Relaxed surfaces of Zn4CdO5 (Pna21)

Miller indices refer to the conventional cell with roughly a = 5.8 Å, b = 16.7 Å, c = 5.3 Å. A slab's termination, or an adsorbate's site, needn't be the most stable one. Unless it was free, the lattice is the bulk crystal's, which may come from another functional.

A (100) slab (8 Cd, 40 O and 32 Zn atoms), relaxed in r2SCAN:
80
Lattice="5.3036 0 0 0 16.6572 0 0 0 23.9943" pbc="T T F"
O 1.951 1.444 7.158
O 1.962 5.187 7.266
O 1.961 8.399 7.289
Cd 0.074 11.606 7.321
O 2.181 11.641 7.331
O 1.955 14.973 7.361
Zn 0.134 15.11 7.6
Zn 0.187 1.622 7.665
Zn 0.177 5.048 7.72
Zn 0.168 8.24 7.678
Cd 2.649 3.293 7.923
O 4.58 13.47 8.009
Zn 2.634 6.786 8.068
Zn 2.615 13.34 8.09
Zn 2.627 16.589 8.127
Zn 2.617 9.974 8.17
O 4.6 0.042 8.288
O 4.823 3.326 8.25
O 4.595 6.644 8.289
O 4.592 9.828 8.266
O 1.931 6.861 9.993
O 1.96 3.156 10.1
Zn 5.286 9.897 10.148
O 1.949 10.005 10.109
O 2.184 13.334 10.109
Cd 5.276 13.368 10.126
O 1.953 16.613 10.071
Zn 5.295 0.057 10.21
Zn 0.013 3.285 10.227
Zn 5.289 6.704 10.212
Cd 2.614 5.034 10.945
Zn 2.622 1.563 10.989
Zn 2.61 8.388 11.011
O 4.591 11.503 10.963
Zn 2.626 11.63 10.972
Zn 2.614 15.021 11.021
O 4.603 1.678 11.083
O 4.834 4.996 11.063
O 4.596 8.302 11.098
O 4.587 15.166 11.147
O 1.935 1.491 12.848
O 1.944 8.355 12.896
O 2.182 11.661 12.931
O 1.952 14.979 12.911
Zn 5.266 1.636 12.974
Zn 5.278 5.028 13.022
O 1.939 5.155 13.031
Zn 5.261 8.269 12.983
Cd 5.266 11.623 13.049
Zn 5.274 15.094 13.005
Zn 2.635 6.761 13.846
Zn 2.637 9.953 13.783
Zn 2.665 13.372 13.767
Zn 2.643 16.6 13.785
O 4.605 0.044 13.923
Cd 2.624 3.289 13.868
O 4.836 3.323 13.885
O 4.601 6.652 13.885
O 4.611 13.501 13.894
O 4.583 9.796 14.001
O 1.94 6.829 15.728
O 1.943 10.013 15.706
O 2.171 13.331 15.744
O 1.948 16.615 15.706
Zn 5.268 6.683 15.824
Zn 5.278 0.068 15.868
Zn 5.267 3.317 15.905
Zn 5.286 9.871 15.926
O 1.929 3.187 15.985
Cd 5.301 13.365 16.071
Zn 2.82 8.417 16.316
Zn 2.829 11.609 16.275
Zn 2.839 15.035 16.329
Zn 2.786 1.547 16.394
O 4.607 1.684 16.633
O 4.833 5.017 16.664
Cd 2.726 5.051 16.673
O 4.613 8.258 16.706
O 4.613 11.47 16.728
O 4.603 15.213 16.836

A (010) slab (4 Cd, 20 O and 16 Zn atoms), relaxed in r2SCAN:
40
Lattice="5.3036 0 0 0 5.6876 0 0 0 29.346" pbc="T T F"
O 4.841 4.723 7.221
O 1.958 1.128 7.255
Cd 2.726 4.835 7.283
Zn 0.139 0.792 7.527
Zn 2.624 1.905 8.903
O 4.607 1.904 8.863
Zn 5.293 3.754 8.85
O 1.958 3.746 9.017
O 4.617 4.766 10.449
O 1.968 0.929 10.539
Zn 5.286 0.933 10.473
Zn 2.636 4.748 10.577
O 4.595 1.966 11.97
Zn 5.293 3.798 12.028
Zn 2.628 1.917 12.128
O 1.966 3.788 12.181
O 4.603 4.603 13.659
O 2.2 0.957 13.825
Cd 5.283 0.983 13.782
Zn 2.645 4.7 13.804
Zn 2.645 1.856 15.542
O 2.2 3.801 15.521
Cd 5.283 3.827 15.564
O 4.603 1.759 15.687
O 1.966 0.944 17.165
Zn 2.628 4.761 17.218
Zn 5.293 0.954 17.318
O 4.595 4.81 17.376
Zn 2.636 1.904 18.769
O 1.968 3.773 18.807
O 4.617 1.922 18.897
Zn 5.286 3.776 18.873
O 1.958 0.902 20.329
Zn 2.624 4.748 20.443
Zn 5.293 0.91 20.496
O 4.607 4.748 20.483
Zn 0.139 3.636 21.819
O 4.841 1.879 22.125
Cd 2.726 1.991 22.063
O 1.958 3.972 22.091

A (110) slab (8 Cd, 40 O and 32 Zn atoms), relaxed in r2SCAN with the first 32 atoms held:
80
Lattice="5.3036 0 0 0 17.6014 0 0 0 24.5652" pbc="T T F"
Zn 0.007 7.832 10.586
O 1.966 8.001 10.635
O 2.21 16.607 10.559
Cd 5.293 16.678 10.569
Zn 2.645 0.91 10.929
O 4.609 1.115 10.906
O 4.626 9.654 10.934
Zn 2.652 9.809 10.866
O 1.957 4.398 11.646
Zn 5.297 4.604 11.623
O 1.975 13.461 11.617
Zn 0 13.306 11.686
O 4.618 15.114 11.917
Cd 2.641 6.437 11.983
O 4.862 6.508 11.993
Zn 2.659 15.283 11.966
O 1.957 10.485 12.572
O 1.975 1.46 12.71
Zn 0 1.625 12.669
Zn 5.297 10.309 12.68
Zn 2.647 12.26 13.046
Zn 2.647 3.283 13.106
O 4.626 3.439 13.08
O 4.626 12.121 13.121
Zn 0.007 7.12 13.834
O 2.21 15.925 13.797
Cd 5.293 15.875 13.848
O 4.618 0.335 13.958
O 1.966 7.016 13.976
Zn 2.659 0.231 14.1
O 4.862 9.028 14.138
Cd 2.641 9.078 14.086
O 1.955 8.648 7.173
O 1.958 17.277 7.402
Zn 0.152 8.717 7.611
Zn 0.131 17.534 7.579
O 4.609 1.606 7.741
O 4.6 10.36 7.802
Zn 2.748 10.176 7.904
Zn 2.798 1.244 7.964
O 2.174 14.087 8.448
O 1.955 5.143 8.501
Cd 0.054 14.072 8.469
O 4.599 16.074 8.515
Cd 2.62 7.158 8.59
Zn 2.63 15.938 8.643
O 4.834 7.218 8.724
Zn 0.135 5.394 8.768
Zn 5.296 2.259 9.433
O 1.96 2.104 9.496
Zn 5.291 10.922 9.532
O 1.961 11.018 9.457
Zn 2.621 3.931 9.824
O 4.598 4.069 9.849
Zn 2.638 12.853 9.841
O 4.606 12.693 9.946
O 1.952 3.932 14.844
O 1.961 12.794 14.835
Zn 5.278 4.026 14.875
Zn 5.289 12.677 14.932
O 4.604 5.861 15.183
Zn 2.637 14.595 15.249
Zn 2.64 5.742 15.33
O 4.597 14.474 15.385
O 2.176 0.834 15.963
Zn 2.797 2.663 15.992
Zn 2.775 11.488 15.99
Cd 5.269 0.939 16.083
Zn 5.281 9.688 16.054
O 1.948 9.79 16.103
O 4.609 11.469 16.245
O 4.601 2.946 16.31
Zn 0.147 6.64 16.738
O 1.932 15.277 16.919
Zn 0.076 15.423 16.869
O 1.941 6.234 17.063
Zn 2.782 16.927 17.051
O 4.82 8.306 17.332
Cd 2.709 8.183 17.353
O 4.594 17.011 17.455

A (150) slab (16 Cd, 80 O and 64 Zn atoms), relaxed in r2SCAN:
160
Lattice="5.3036 0 0 0 32.9571 0 0 0 24.4023" pbc="T T F"
O 4.586 2.312 7.059
O 4.587 5.882 7.196
Cd 2.763 18.86 7.434
O 4.86 18.855 7.433
O 4.601 31.803 7.392
O 4.597 9.079 7.477
O 4.595 12.332 7.461
O 4.865 15.569 7.463
O 4.62 22.173 7.53
Cd 2.778 15.445 7.591
O 4.613 25.467 7.587
O 4.604 28.685 7.618
Zn 2.873 2.375 7.736
Zn 2.784 22.266 7.66
Zn 2.843 5.758 7.779
Zn 2.779 25.547 7.758
Zn 2.823 31.987 7.821
Zn 2.805 8.962 7.888
Zn 2.817 12.158 7.909
Zn 2.783 28.784 7.88
Cd 0.01 4.065 8.021
Zn 5.28 7.41 8.106
Cd 0 0.674 8.221
Zn 5.269 10.705 8.221
O 1.935 20.67 8.219
O 1.932 23.886 8.161
Zn 5.269 13.901 8.34
Zn 5.274 20.536 8.274
Zn 5.27 23.811 8.269
O 2.173 4.049 8.383
O 1.931 7.328 8.409
Zn 5.289 17.22 8.363
O 1.947 27.136 8.412
Zn 5.271 27.073 8.378
Zn 5.274 30.308 8.36
O 2.18 0.73 8.461
O 1.921 10.565 8.476
O 1.92 13.723 8.54
O 1.955 17.198 8.525
O 1.944 30.407 8.462
O 4.566 7.25 10.003
O 4.553 10.807 10.141
O 4.622 3.762 10.184
Zn 2.679 3.935 10.339
Zn 2.637 7.281 10.329
O 4.579 13.978 10.268
O 4.592 17.213 10.266
Cd 2.62 20.394 10.318
O 4.83 20.46 10.273
Cd 2.635 23.803 10.302
O 4.842 23.793 10.292
O 4.613 27.107 10.338
Zn 2.651 27.168 10.323
O 4.622 30.381 10.326
O 4.631 0.637 10.395
Zn 2.673 0.708 10.425
Zn 2.613 10.656 10.399
Zn 2.615 13.88 10.42
Zn 2.628 17.113 10.389
Zn 2.654 30.441 10.369
Cd 5.245 8.994 11.097
Zn 5.25 12.344 11.126
O 1.951 28.796 11.131
Zn 5.298 2.27 11.231
Cd 5.272 5.579 11.176
Zn 5.252 15.592 11.169
Zn 5.255 18.788 11.239
Zn 5.269 22.119 11.236
Zn 5.277 25.481 11.207
O 1.937 25.626 11.232
Zn 5.279 28.742 11.193
O 1.979 2.349 11.253
O 2.187 5.613 11.252
O 2.157 8.945 11.251
O 1.922 12.249 11.295
O 1.931 15.496 11.285
O 1.978 32.034 11.282
Zn 5.292 31.975 11.259
O 1.919 18.641 11.381
O 1.925 22.119 11.439
O 4.577 12.235 12.964
O 4.571 15.712 13.022
O 4.63 2.32 13.12
Zn 2.64 2.379 13.144
O 4.582 18.858 13.118
O 4.574 22.104 13.108
O 4.631 32.004 13.149
Zn 2.627 5.611 13.209
O 4.589 8.727 13.17
Zn 2.625 8.873 13.196
Zn 2.617 12.234 13.167
Zn 2.603 15.565 13.164
Zn 2.6 18.762 13.233
O 4.808 25.409 13.152
O 4.839 28.74 13.151
Cd 2.62 28.774 13.227
Zn 2.647 32.083 13.171
O 4.603 5.558 13.271
Zn 2.598 22.01 13.276
Cd 2.594 25.359 13.306
Zn 0.021 0.688 13.977
O 1.98 0.759 14.007
Zn 0.003 3.913 14.033
Zn 5.28 17.241 14.014
Zn 5.267 20.474 13.983
Zn 5.265 23.697 14.004
O 1.97 3.972 14.076
O 1.961 7.247 14.064
Zn 5.303 7.185 14.08
O 2.19 10.561 14.11
Cd 5.287 10.551 14.1
O 2.178 13.893 14.129
Cd 5.272 13.959 14.084
O 1.94 17.141 14.136
O 1.927 20.376 14.135
Zn 5.289 27.073 14.073
Zn 0.028 30.418 14.064
O 1.97 30.591 14.218
O 1.901 23.547 14.261
O 1.915 27.103 14.4
O 4.832 0.666 15.941
O 4.596 3.946 15.941
O 4.607 17.156 15.877
O 4.572 20.631 15.862
O 4.573 23.788 15.927
Zn 2.622 4.045 16.042
O 4.599 7.218 15.99
Zn 2.62 7.28 16.024
Zn 2.637 17.133 16.04
O 4.583 27.025 15.994
O 4.824 30.305 16.019
Zn 2.618 10.542 16.133
Zn 2.622 13.818 16.128
Zn 2.617 20.452 16.062
Cd 2.652 0.722 16.182
O 4.584 10.467 16.242
O 4.587 13.683 16.183
Zn 2.618 23.648 16.182
Zn 2.628 26.943 16.296
Cd 2.661 30.289 16.381
Zn 0.131 5.569 16.522
Zn 0.166 22.196 16.493
Zn 0.153 25.392 16.515
Zn 0.171 2.367 16.581
Zn 0.128 8.806 16.644
Zn 0.191 28.595 16.623
Zn 0.132 12.087 16.742
Zn 0.221 31.979 16.667
O 1.952 5.669 16.785
O 1.962 8.887 16.816
Cd 0.126 18.908 16.811
O 1.968 12.18 16.872
O 2.213 18.785 16.94
O 1.943 22.022 16.941
O 1.945 25.274 16.925
O 1.949 2.551 17.01
Cd 0.111 15.494 16.968
O 2.208 15.499 16.969
O 1.935 28.471 17.206
O 1.934 32.042 17.343

A (130) slab (12 Cd, 60 O and 48 Zn atoms), relaxed in r2SCAN:
120
Lattice="5.3036 0 0 0 23.8453 0 0 0 26.9915" pbc="T T F"
Cd 2.74 16.741 7.24
O 4.841 16.918 7.259
O 4.578 8.446 7.903
O 1.926 14.93 7.94
Zn 0.12 15.368 8.147
O 4.623 20.163 8.177
Zn 2.775 20.16 8.294
Zn 2.803 8.239 8.433
O 1.965 18.45 8.365
Zn 5.293 18.401 8.44
Cd 0.034 6.578 8.528
O 2.148 6.489 8.644
O 4.59 11.546 8.991
O 4.624 23.362 9.008
Zn 5.263 9.757 9.148
O 1.953 21.646 9.161
Zn 2.784 23.367 9.18
Zn 2.778 11.374 9.342
Zn 5.282 21.588 9.274
O 1.926 9.657 9.426
Zn 2.619 14.52 9.694
O 4.586 14.689 9.733
O 4.62 2.676 9.781
Zn 5.281 0.913 10.134
Zn 2.79 2.688 10.07
O 1.965 0.947 10.161
Zn 5.267 12.882 10.181
O 1.931 12.78 10.325
O 4.605 5.744 10.387
Zn 2.647 5.903 10.414
Cd 2.637 17.747 10.371
O 4.855 17.839 10.379
Zn 5.297 4.019 10.96
O 1.967 4.142 10.996
O 4.576 9.156 10.969
O 1.936 15.806 11.055
Zn 5.275 16.025 11.051
Cd 2.654 21.104 11.245
O 4.863 21.101 11.234
Zn 2.634 9.131 11.278
Zn 5.287 19.236 11.714
O 2.192 7.293 11.81
Cd 5.273 7.271 11.792
O 1.951 19.167 11.869
Zn 2.663 0.543 12.037
O 4.628 0.479 12.048
O 4.58 12.607 12.035
Zn 2.622 12.442 12.171
Cd 5.263 10.585 12.453
Zn 5.289 22.532 12.529
O 2.181 10.543 12.585
O 1.955 22.672 12.563
O 4.626 3.669 12.836
Zn 2.649 3.768 12.844
Zn 2.617 15.527 12.877
O 4.595 15.662 12.857
O 1.958 1.957 13.179
Zn 5.287 1.855 13.29
Zn 5.277 13.871 13.352
O 1.947 13.755 13.46
O 4.599 18.804 13.532
Zn 2.625 18.687 13.639
Zn 2.635 6.858 13.702
O 4.61 6.756 13.813
Zn 5.301 4.945 14.148
O 1.943 16.896 14.134
Zn 5.268 17.032 14.114
O 1.974 5.044 14.155
O 4.606 9.887 14.429
O 4.833 22.016 14.407
Zn 2.637 10.026 14.463
Cd 2.611 21.973 14.539
Zn 5.274 20.116 14.82
O 1.976 8.234 14.944
Zn 0.011 8.17 14.955
O 1.928 19.951 14.956
O 4.602 13.392 15.122
Cd 2.621 1.442 15.2
O 4.844 1.42 15.182
Zn 2.635 13.323 15.277
Cd 0.002 11.454 15.747
Zn 5.286 23.428 15.714
O 2.211 11.457 15.757
Zn 2.623 16.533 15.94
O 4.588 16.752 15.936
O 4.618 4.571 15.995
Zn 2.645 4.694 16.032
O 1.924 23.403 16.023
Zn 5.299 2.81 16.577
O 1.954 2.969 16.605
O 2.203 14.719 16.612
Cd 5.289 14.811 16.62
O 4.583 19.778 16.666
O 4.617 7.766 16.831
Zn 2.616 19.676 16.811
Zn 0.138 6.025 16.921
Zn 2.629 7.8 16.857
O 1.968 6.037 17.21
O 1.934 17.869 17.259
Zn 5.271 18.038 17.297
Zn 0.127 21.184 17.649
O 4.578 22.901 17.566
Zn 2.63 10.97 17.718
Zn 0.132 9.191 17.812
O 4.604 10.912 17.83
Zn 2.611 22.801 17.844
O 1.972 9.196 17.984
O 1.938 21.012 18.001
O 4.8 2.224 18.348
Cd 2.686 2.135 18.463
Zn 0.151 0.474 18.559
O 4.617 14.108 18.627
Zn 2.641 14.157 18.552
Zn 0.123 12.399 18.697
O 1.971 12.395 18.814
Zn 2.772 17.19 18.844
O 1.926 0.267 19.089
O 4.578 17.628 19.051
O 2.19 15.64 19.732
Cd 0.088 15.817 19.751

A (120) slab (12 Cd, 60 O and 48 Zn atoms), relaxed in r2SCAN:
120
Lattice="5.3036 0 0 0 20.1707 0 0 0 28.3281" pbc="T T F"
O 1.931 12.782 7.298
Zn 2.74 14.455 7.44
O 4.589 14.602 7.368
Zn 0.124 12.976 7.713
O 4.583 8.904 7.81
O 4.544 3.016 7.864
O 1.932 6.816 7.964
Zn 0.147 7.275 8.13
Zn 2.805 8.462 8.086
Cd 5.299 1.109 8.379
Zn 2.779 2.825 8.449
O 2.115 1.069 8.454
O 1.944 15.794 8.596
Zn 5.274 15.786 8.733
O 4.606 17.569 8.823
Cd 2.641 11.68 9.006
Zn 2.758 17.478 8.994
O 4.842 11.838 9.172
Zn 5.282 9.926 9.317
O 1.935 9.658 9.357
Cd 5.272 4.198 9.506
Zn 2.623 6.038 9.621
O 4.585 6.274 9.561
O 2.167 4.131 9.756
O 4.593 0.209 10.238
Zn 2.623 0.306 10.159
Zn 5.28 18.549 10.331
O 1.952 18.619 10.294
Cd 2.651 14.8 10.496
O 4.871 14.826 10.539
O 1.978 12.772 10.835
Zn 0.011 12.915 10.793
O 4.614 9.136 11.037
Zn 5.287 7.263 11.128
Zn 2.63 8.99 11.097
O 1.962 7.12 11.185
O 4.616 3.133 11.354
Zn 2.659 3.269 11.486
Zn 5.291 1.332 11.694
O 1.968 1.429 11.676
Zn 2.656 17.888 12.012
Zn 0.001 15.925 12.133
O 1.969 16.069 12.121
O 4.626 17.777 12.058
O 4.621 12.083 12.438
Zn 2.641 11.934 12.468
O 1.962 10.074 12.599
Zn 5.283 10.214 12.557
O 4.604 6.401 12.721
Zn 2.645 6.33 12.867
O 2.207 4.406 13.043
Cd 5.29 4.361 13.009
O 4.631 0.582 13.411
Zn 2.648 0.671 13.368
O 1.963 19.001 13.448
Zn 5.298 18.891 13.541
Cd 2.641 14.954 13.863
O 4.86 15.028 13.855
O 1.953 12.892 14.044
Zn 5.29 13.093 14.007
Zn 2.638 9.359 14.321
O 4.604 9.56 14.284
O 2.208 7.424 14.473
Cd 5.293 7.498 14.465
Zn 2.646 3.561 14.787
O 1.979 1.7 14.917
O 4.615 3.451 14.88
Zn 5.3 1.611 14.96
O 4.858 18.046 15.286
Cd 2.639 18.091 15.319
Zn 5.297 16.122 15.461
O 1.952 16.051 15.607
O 4.614 12.378 15.729
Zn 2.631 12.239 15.771
O 1.97 10.37 15.89
Zn 5.293 10.519 15.86
O 4.621 6.384 16.207
Zn 2.653 6.527 16.195
Zn 0.005 4.564 16.316
O 1.974 4.675 16.27
Zn 2.64 0.949 16.634
O 4.62 0.852 16.652
Zn 0.007 19.183 16.843
O 1.964 19.32 16.975
O 4.614 15.332 17.143
Zn 5.281 13.462 17.231
Zn 2.635 15.19 17.2
O 1.962 13.316 17.291
Zn 2.663 9.537 17.535
O 4.629 9.68 17.493
O 2.219 7.626 17.789
Cd 0 7.653 17.833
O 4.603 3.833 18.034
Zn 2.628 3.904 17.997
O 1.942 2.072 18.09
Zn 5.275 1.975 18.169
O 4.819 18.321 18.573
Zn 5.275 16.414 18.707
O 1.934 16.178 18.767
Cd 2.621 18.255 18.822
Zn 2.63 12.526 19.011
O 4.587 12.794 18.971
O 2.191 10.614 19.156
Zn 0.106 4.975 19.334
Cd 5.293 10.773 19.322
O 1.954 4.883 19.505
Zn 2.622 6.666 19.595
O 4.595 6.658 19.733
Cd 2.647 1.172 19.949
O 4.767 1.213 19.874
Zn 0.127 19.628 19.879
Zn 0.154 13.99 20.242
Zn 2.799 15.177 20.198
O 4.584 15.636 20.364
O 1.931 13.549 20.518
O 1.892 19.436 20.464
Zn 2.776 9.476 20.615
Zn 0.089 7.997 20.888
O 1.937 7.851 20.96
O 4.583 9.67 21.03
